Relaxed structures from a DFT study of Ta in place of Hf at the 180° domain wall on (010) in polar orthorhombic (Pca21) HfO2

They can include metastable forms and reference structures, such as a clean host or a free molecule. Learned potentials proposed many of the starting structures, and made any amorphous part.

The defect with the wall at one place (Hf55O112Ta, charge +1), relaxed in r2SCAN+rVV10:
168
Lattice="5.0433 5.2312 0 -5.0433 5.2312 0 0.0001 0.0002 35.0619" pbc="T T T"
O -1.221 1.367 0.224
O -3.742 6.482 0.224
O 1.301 6.482 0.224
O -1.221 6.599 0.224
Hf 0.077 2.797 1.152
Hf -2.445 5.051 1.151
Hf 2.599 5.051 1.151
Hf 0.077 8.028 1.152
O -3.095 3.283 2.111
O 1.948 3.283 2.111
O -0.574 4.564 2.111
O -0.574 9.796 2.111
O -0.562 1.948 2.884
O -3.084 5.899 2.884
O 1.959 5.899 2.884
O -0.562 7.179 2.884
Hf 0.099 0.175 3.836
Hf 0.099 5.407 3.835
Hf -2.423 7.671 3.835
Hf 2.62 7.671 3.835
O -1.167 3.851 4.798
O -3.689 3.994 4.798
O 1.354 3.994 4.798
O -1.167 9.083 4.798
O -1.162 1.232 5.218
O -1.162 6.463 5.218
O -3.684 6.614 5.218
O 1.36 6.613 5.218
Hf 0.095 2.786 6.159
Hf -2.426 5.058 6.159
Hf 2.616 5.058 6.159
Hf 0.095 8.018 6.16
O -3.112 3.302 7.153
O 1.931 3.302 7.152
O -0.59 4.542 7.152
O -0.591 9.772 7.153
O -0.579 1.932 7.885
O -3.1 5.912 7.885
O 1.944 5.911 7.886
O -0.578 7.163 7.886
Hf 0.106 0.171 8.841
Hf 0.106 5.4 8.842
Hf -2.415 7.674 8.841
Hf 2.627 7.672 8.842
O -1.162 3.842 9.825
O -3.684 4 9.827
O 1.36 3.999 9.828
O -1.161 9.074 9.829
O -1.146 1.222 10.238
O -1.146 6.456 10.236
O -3.668 6.619 10.233
O 1.375 6.618 10.236
Hf 0.106 2.781 11.172
Hf -2.418 5.061 11.169
Hf 2.627 5.057 11.174
Hf 0.106 8.014 11.171
O -3.108 3.308 12.18
O 1.933 3.306 12.184
O -0.59 4.535 12.174
O -0.593 9.761 12.195
O -0.568 1.929 12.91
O -3.09 5.916 12.903
O 1.955 5.912 12.905
O -0.565 7.163 12.907
Hf 0.116 5.393 13.845
Hf 2.644 7.675 13.85
Hf 0.126 0.169 13.86
Hf -2.393 7.673 13.858
O -1.146 3.832 14.85
O 1.372 4.005 14.849
O -3.667 4.006 14.852
O -1.141 9.064 14.902
O -1.126 6.433 15.245
O 1.39 6.617 15.248
O -1.125 1.212 15.274
O -3.645 6.625 15.252
Hf 0.127 2.782 16.187
Hf -2.403 5.055 16.192
Hf 2.623 5.069 16.185
Hf 0.132 7.983 16.194
O -3.079 3.284 17.179
O 1.964 3.304 17.188
O -0.588 4.51 17.215
O -0.524 9.797 17.282
O -0.522 1.881 17.94
O -3.18 5.891 17.923
O 1.938 5.921 17.896
O -0.613 7.14 17.885
Ta 0.106 0.172 18.89
Hf 0.115 5.403 18.889
Hf -2.418 7.682 18.884
Hf 2.642 7.676 18.87
O 1.38 4.015 19.842
O -3.702 4.066 19.797
O -1.122 9.102 19.795
O -1.159 3.819 19.856
O -1.119 1.16 20.189
O -1.157 6.47 20.249
O -3.702 6.609 20.224
O 1.388 6.651 20.242
Hf 0.118 2.801 21.235
Hf -2.408 5.068 21.234
Hf 2.627 5.06 21.236
Hf 0.105 8.025 21.232
O -3.087 3.295 22.144
O 1.969 3.281 22.153
O -0.556 4.569 22.166
O -0.57 9.79 22.161
O -0.608 1.934 22.901
O -3.115 5.915 22.92
O 1.927 5.91 22.922
O -0.587 7.179 22.926
Hf 0.063 0.182 23.914
Hf 0.065 5.416 23.922
Hf -2.453 7.672 23.921
Hf 2.582 7.675 23.91
O 1.283 3.864 24.811
O -1.24 3.988 24.813
O 3.805 3.992 24.817
O 1.281 9.097 24.81
O -1.211 1.26 25.259
O 1.31 1.367 25.265
O -1.211 6.488 25.27
O 1.313 6.601 25.268
Hf 0.016 2.8 26.221
Hf -2.505 5.053 26.222
Hf 2.539 5.056 26.221
Hf 0.018 8.033 26.223
O -1.857 3.281 27.153
O -4.378 4.573 27.152
O 0.665 4.574 27.15
O -1.857 8.513 27.153
O 0.668 1.948 27.928
O -1.854 5.906 27.929
O 3.192 5.907 27.927
O 0.668 7.179 27.929
Hf 0.01 0.179 28.907
Hf 0.009 5.409 28.906
Hf -2.512 7.675 28.906
Hf 2.531 7.675 28.907
O 1.268 3.858 29.834
O -1.254 3.995 29.835
O 3.79 3.995 29.835
O 1.268 9.089 29.835
O -1.245 1.377 30.264
O -3.766 6.475 30.265
O 1.277 6.475 30.264
O -1.245 6.609 30.264
Hf 0.009 2.795 31.226
Hf -2.513 5.057 31.226
Hf 2.53 5.057 31.226
Hf 0.009 8.026 31.226
O -1.855 3.284 32.17
O -4.376 4.568 32.17
O 0.667 4.567 32.17
O -1.855 8.515 32.17
O 0.679 1.951 32.947
O -1.842 5.9 32.947
O 3.201 5.9 32.946
O 0.679 7.182 32.947
Hf 0.03 0.182 33.91
Hf 0.03 5.413 33.911
Hf -2.491 7.668 33.91
Hf 2.552 7.668 33.91
O -1.193 3.865 34.832
O -3.715 3.984 34.832
O 1.329 3.984 34.832
O -1.193 9.096 34.832
